Relaxed structures from a DFT study of P on B's site in Al7BN8 (Cm)

They can include metastable forms and reference structures, such as a clean host or a free molecule. Learned potentials proposed many of the starting structures, and made any amorphous part.

A periodic cell (Al42B5N48P, charge +1, net moment 1 μB), relaxed in DD-RSH-CAM:
96
Lattice="9.7657 0 0.0055 4.8829 -9.1373 0.0027 -0.0177 0 -10.5579" pbc="T T T"
N 8.008 -9.134 -10.516
Al 5.013 -6.093 -10.545
N 12.909 -6.097 -10.536
Al 9.882 -3.066 -10.534
N 8.009 -3.045 -10.539
Al 5.014 -0.001 -10.542
Al 7.383 -7.565 -9.736
N 10.436 -7.598 -9.686
Al 12.286 -7.598 -9.672
Al 7.359 -1.557 -9.668
Al 2.474 -1.516 -9.697
N 5.499 -7.65 -9.634
Al 2.48 -4.63 -9.643
N 5.497 -4.555 -9.632
N 10.361 -4.609 -9.627
Al 7.378 -4.535 -9.65
N 5.474 -1.558 -9.643
N 10.37 -1.514 -9.618
N 8.101 -7.241 -8.081
Al 4.937 -7.581 -7.874
Al 9.909 -7.537 -7.92
Al 4.96 -4.592 -7.859
Al 9.814 -4.577 -7.854
Al 9.757 -1.61 -7.873
Al 5.011 -1.534 -7.864
N 12.803 -7.502 -7.798
N 3.048 -4.739 -7.795
N 7.899 -4.331 -7.783
N 7.871 -1.624 -7.803
N 3.032 -1.521 -7.786
N 10.364 -9.108 -7.012
Al 12.232 -9.122 -6.982
N 5.55 -6.105 -6.988
N 10.638 -6.071 -6.998
B 12.232 -6.088 -6.985
Al 7.387 -5.965 -7.002
N 5.691 -3.051 -7.004
N 10.411 -3.065 -6.984
B 7.328 -3.037 -7.004
N 0.751 -0.073 -6.978
P 2.462 -0.115 -6.958
Al 2.472 -3.168 -6.948
N 12.758 -6.11 -5.386
N 7.853 -3.044 -5.399
Al 4.883 -6.106 -5.274
N 8.014 -6.105 -5.271
Al 9.899 -6.101 -5.261
Al 9.746 -3.068 -5.265
N 2.98 -0.081 -5.319
Al 4.929 -0.011 -5.259
N 7.972 -0.012 -5.252
N 3.122 -3.076 -5.24
Al 5.005 -3.067 -5.249
Al 0.058 -0.03 -5.189
N 5.496 -7.617 -4.359
N 10.371 -7.646 -4.354
Al 12.253 -7.65 -4.351
N 5.497 -4.61 -4.358
Al 7.377 -4.604 -4.371
N 10.379 -4.559 -4.354
N 5.483 -1.517 -4.353
Al 7.363 -1.512 -4.354
Al 7.367 -7.557 -4.332
Al 2.494 -4.572 -4.348
Al 2.47 -1.648 -4.282
N 10.366 -1.571 -4.334
Al 4.962 -7.635 -2.567
Al 9.849 -7.612 -2.57
Al 4.96 -4.568 -2.579
Al 9.843 -4.593 -2.577
Al 4.966 -1.55 -2.565
Al 9.832 -1.528 -2.55
N 12.81 -7.757 -2.516
N 7.932 -7.505 -2.528
N 7.923 -4.696 -2.543
N 3.042 -4.45 -2.512
N 3.044 -1.68 -2.485
N 7.92 -1.403 -2.518
N 5.715 -6.097 -1.746
B 7.35 -6.061 -1.732
N 10.44 -6.098 -1.723
Al 12.275 -6.104 -1.695
B 2.461 -3.071 -1.706
N 5.551 -3.061 -1.712
Al 7.388 -3.058 -1.705
N 10.598 -3.061 -1.724
N 0.675 -0.013 -1.714
Al 2.512 -0.008 -1.699
N 5.716 -0.014 -1.741
B 7.348 -0.014 -1.723
N 7.871 -6.055 -0.212
N 2.986 -3.07 -0.115
N 7.887 -0.019 -0.137
Al 9.773 -6.103 -0.01
Al 4.888 -3.067 -0.001
Al 0.012 -0.013 -0.002

A periodic cell (Al42B5N48P, charge -1, net moment 1 μB), relaxed in HSE06:
96
Lattice="9.7657 0 0.0055 4.8829 -9.1373 0.0027 -0.0177 0 -10.5579" pbc="T T T"
Al 9.909 -9.12 -10.542
Al 9.76 -6.052 -10.545
N 12.884 -6.056 -10.515
Al 4.991 -6.043 -10.535
Al 4.816 -2.997 -10.501
N 8.043 -3.034 -10.528
Al 9.919 -3.039 -10.547
N 3.144 -0.002 -10.532
Al 7.35 -7.603 -9.725
Al 12.237 -7.56 -9.655
Al 2.522 -1.558 -9.659
N 5.598 -1.496 -9.693
Al 7.428 -1.522 -9.672
N 5.471 -7.599 -9.637
N 10.36 -7.565 -9.638
N 10.392 -4.568 -9.616
Al 2.525 -4.527 -9.605
N 5.479 -4.515 -9.619
Al 7.36 -4.495 -9.621
N 10.379 -1.486 -9.631
N 3.457 -2.436 -8.336
Al 9.849 -7.616 -7.856
Al 4.827 -7.489 -7.888
N 7.902 -7.503 -7.888
Al 4.852 -4.479 -7.862
Al 5.044 -1.648 -7.927
Al 9.788 -1.534 -7.875
N 12.711 -7.538 -7.791
Al 9.856 -4.547 -7.843
N 7.948 -4.386 -7.778
N 7.906 -1.64 -7.79
N 2.963 -4.914 -7.734
P 7.236 -9.067 -7.409
N 5.527 -9.025 -7.038
N 10.545 -6.109 -6.986
B 12.186 -6.148 -6.994
N 5.501 -6.03 -7.002
Al 7.336 -5.963 -6.951
Al 2.529 -3.222 -7.012
N 5.806 -3.073 -6.966
B 7.366 -3.059 -6.97
N 10.457 -3.005 -6.995
N 5.43 -0.052 -6.996
Al 7.318 -0.03 -6.963
N 12.74 -6.116 -5.379
N 7.908 -3.036 -5.379
Al 4.867 -6.063 -5.271
N 3.144 -3.04 -5.277
Al 5.033 -3.03 -5.251
Al 9.79 -3.028 -5.271
Al 4.998 -9.097 -5.215
N 12.881 -9.131 -5.243
N 7.995 -6.071 -5.233
Al 9.878 -6.092 -5.237
Al 4.861 -0.003 -5.2
N 7.945 -9.098 -4.938
Al 2.508 -4.549 -4.379
N 10.389 -4.535 -4.363
N 10.378 -1.526 -4.357
N 10.404 -7.613 -4.334
Al 12.267 -7.636 -4.337
N 5.482 -7.549 -4.332
Al 7.373 -7.531 -4.255
N 5.506 -4.575 -4.343
Al 7.386 -4.571 -4.341
Al 2.507 -1.562 -4.311
N 5.54 -1.513 -4.332
Al 7.402 -1.492 -4.344
Al 4.963 -7.598 -2.552
Al 9.842 -7.578 -2.564
Al 9.845 -4.561 -2.581
N 3.05 -4.459 -2.56
Al 4.962 -4.533 -2.564
Al 4.965 -1.535 -2.565
Al 9.849 -1.497 -2.571
N 12.814 -7.735 -2.491
N 7.929 -4.665 -2.508
N 3.044 -1.694 -2.496
N 7.937 -1.369 -2.498
N 7.923 -7.404 -2.431
N 10.583 -3.035 -1.759
N 5.574 -9.12 -1.716
N 10.605 -9.114 -1.74
B 12.244 -9.11 -1.717
N 5.716 -6.063 -1.718
B 7.361 -6.06 -1.689
N 10.438 -6.064 -1.703
Al 12.278 -6.065 -1.691
B 2.48 -3.045 -1.74
N 5.55 -3.034 -1.678
Al 7.388 -3.024 -1.68
Al 2.535 -0.005 -1.719
N 2.948 -3.067 -0.269
N 12.786 -9.098 -0.132
N 7.872 -6.034 -0.118
Al 4.911 -9.114 0.001

A periodic cell (Al42B5N48P, charge -1, net moment 1 μB), relaxed in DD-RSH-CAM:
96
Lattice="9.7657 0 0.0055 4.8829 -9.1373 0.0027 -0.0177 0 -10.5579" pbc="T T T"
Al 9.906 -9.121 -10.541
Al 9.76 -6.053 -10.546
N 12.883 -6.061 -10.517
Al 4.989 -6.045 -10.535
Al 4.82 -3.001 -10.504
N 8.038 -3.034 -10.529
Al 9.914 -3.04 -10.546
N 3.143 -0.003 -10.531
Al 7.348 -7.603 -9.728
Al 12.235 -7.561 -9.655
Al 2.523 -1.562 -9.66
N 5.595 -1.498 -9.693
Al 7.422 -1.524 -9.675
N 5.469 -7.599 -9.64
N 10.36 -7.567 -9.64
N 10.39 -4.568 -9.617
Al 2.52 -4.534 -9.611
N 5.478 -4.518 -9.621
Al 7.358 -4.495 -9.623
N 10.379 -1.489 -9.633
N 3.455 -2.424 -8.328
Al 9.852 -7.617 -7.857
Al 4.828 -7.485 -7.889
N 7.901 -7.499 -7.893
Al 4.855 -4.481 -7.863
Al 5.045 -1.648 -7.927
Al 9.789 -1.537 -7.878
N 12.714 -7.535 -7.793
Al 9.855 -4.545 -7.844
N 7.945 -4.389 -7.778
N 7.907 -1.635 -7.793
N 2.963 -4.908 -7.738
P 7.224 -9.05 -7.41
N 5.52 -9.022 -7.039
N 10.543 -6.108 -6.986
B 12.186 -6.141 -6.999
N 5.5 -6.028 -7.001
Al 7.333 -5.964 -6.95
Al 2.529 -3.219 -7.012
N 5.804 -3.073 -6.966
B 7.364 -3.06 -6.97
N 10.457 -3.006 -6.995
N 5.432 -0.051 -6.994
Al 7.318 -0.027 -6.963
N 12.743 -6.114 -5.378
N 7.91 -3.037 -5.378
Al 4.87 -6.063 -5.27
N 3.144 -3.041 -5.276
Al 9.792 -3.028 -5.271
Al 4.997 -9.097 -5.213
N 12.881 -9.13 -5.244
N 7.996 -6.073 -5.234
Al 9.879 -6.091 -5.236
Al 5.033 -3.03 -5.249
Al 4.865 -0.003 -5.197
N 7.957 -9.099 -4.912
Al 2.509 -4.547 -4.378
N 10.391 -4.535 -4.363
N 10.38 -1.525 -4.358
N 5.483 -7.551 -4.333
N 10.407 -7.611 -4.334
Al 12.267 -7.635 -4.339
Al 7.374 -7.531 -4.253
N 5.508 -4.575 -4.344
Al 7.387 -4.574 -4.342
Al 2.51 -1.563 -4.308
N 5.544 -1.514 -4.332
Al 7.403 -1.491 -4.346
Al 4.965 -7.601 -2.554
Al 9.844 -7.576 -2.565
Al 9.849 -4.562 -2.582
N 3.052 -4.462 -2.56
Al 4.964 -4.533 -2.567
Al 4.968 -1.538 -2.567
Al 9.852 -1.497 -2.572
N 12.815 -7.733 -2.493
N 7.932 -4.662 -2.509
N 3.046 -1.695 -2.492
N 7.939 -1.372 -2.5
N 7.924 -7.405 -2.431
N 10.581 -3.036 -1.755
N 5.573 -9.122 -1.716
N 10.602 -9.114 -1.739
B 12.244 -9.11 -1.717
N 5.714 -6.064 -1.718
B 7.361 -6.061 -1.688
N 10.438 -6.065 -1.702
Al 12.276 -6.065 -1.691
B 2.482 -3.044 -1.733
N 5.551 -3.035 -1.68
Al 7.387 -3.024 -1.681
Al 2.532 -0.006 -1.717
N 2.952 -3.068 -0.264
N 12.786 -9.1 -0.13
N 7.873 -6.035 -0.117
Al 4.911 -9.116 0

A periodic cell (Al42B5N48P, charge -1, atomic moments summing to 0.6 μB), relaxed in r2SCAN:
96
Lattice="9.7657 0 0.0055 4.8829 -9.1373 0.0027 -0.0177 0 -10.5579" pbc="T T T"
Al 9.905 -9.119 -10.541
Al 9.762 -6.052 -10.545
N 12.883 -6.055 -10.513
Al 4.988 -6.043 -10.534
Al 4.819 -2.997 -10.501
N 8.041 -3.035 -10.526
Al 9.916 -3.04 -10.546
N 3.144 -0.001 -10.532
Al 7.349 -7.605 -9.721
Al 12.237 -7.56 -9.655
Al 2.517 -1.553 -9.655
N 5.598 -1.496 -9.693
Al 7.427 -1.522 -9.672
N 5.471 -7.598 -9.638
N 10.362 -7.564 -9.639
N 10.396 -4.568 -9.617
Al 2.525 -4.525 -9.606
N 5.48 -4.514 -9.619
Al 7.36 -4.498 -9.62
N 10.376 -1.487 -9.632
N 3.455 -2.432 -8.334
Al 9.85 -7.615 -7.857
Al 4.832 -7.49 -7.889
N 7.908 -7.501 -7.888
Al 4.852 -4.479 -7.862
Al 5.043 -1.646 -7.926
Al 9.789 -1.536 -7.874
N 12.719 -7.544 -7.796
Al 9.855 -4.546 -7.845
N 7.948 -4.394 -7.781
N 7.907 -1.637 -7.794
N 2.965 -4.912 -7.737
P 7.233 -9.068 -7.414
N 5.521 -9.028 -7.037
N 10.541 -6.106 -6.985
B 12.186 -6.148 -6.995
N 5.499 -6.028 -7.004
Al 2.528 -3.221 -7.01
N 5.801 -3.073 -6.965
B 7.364 -3.061 -6.967
N 10.456 -3.007 -6.993
N 5.432 -0.052 -6.998
Al 7.319 -0.03 -6.965
Al 7.334 -5.967 -6.949
N 12.744 -6.117 -5.373
N 7.911 -3.038 -5.371
Al 4.872 -6.062 -5.271
N 3.143 -3.042 -5.275
Al 9.793 -3.028 -5.268
Al 4.997 -9.097 -5.214
N 12.882 -9.131 -5.244
N 7.995 -6.071 -5.232
Al 9.875 -6.092 -5.235
Al 5.029 -3.028 -5.249
Al 4.865 -0.005 -5.205
N 7.947 -9.099 -4.949
Al 2.507 -4.549 -4.378
N 10.391 -4.536 -4.362
N 10.381 -1.525 -4.357
N 10.405 -7.615 -4.336
Al 12.266 -7.637 -4.337
N 5.482 -7.549 -4.333
Al 7.371 -7.533 -4.26
N 5.507 -4.573 -4.343
Al 7.385 -4.572 -4.339
Al 2.507 -1.562 -4.315
N 5.542 -1.512 -4.332
Al 7.403 -1.493 -4.344
Al 4.961 -7.596 -2.553
Al 9.842 -7.577 -2.567
Al 9.845 -4.561 -2.581
N 3.053 -4.465 -2.562
Al 4.962 -4.53 -2.565
Al 4.965 -1.534 -2.566
Al 9.85 -1.495 -2.572
N 12.815 -7.731 -2.495
N 7.931 -4.661 -2.509
N 3.046 -1.686 -2.5
N 7.94 -1.376 -2.502
N 7.925 -7.412 -2.437
N 10.578 -3.034 -1.758
N 5.572 -9.118 -1.717
N 10.599 -9.113 -1.74
B 12.242 -9.112 -1.716
N 5.71 -6.061 -1.718
B 7.359 -6.063 -1.687
N 10.439 -6.065 -1.703
Al 12.279 -6.066 -1.69
B 2.48 -3.044 -1.738
N 5.55 -3.032 -1.678
Al 7.388 -3.024 -1.68
Al 2.533 -0.005 -1.718
N 2.951 -3.063 -0.264
N 12.789 -9.098 -0.125
N 7.876 -6.036 -0.111
Al 4.912 -9.113 0.001
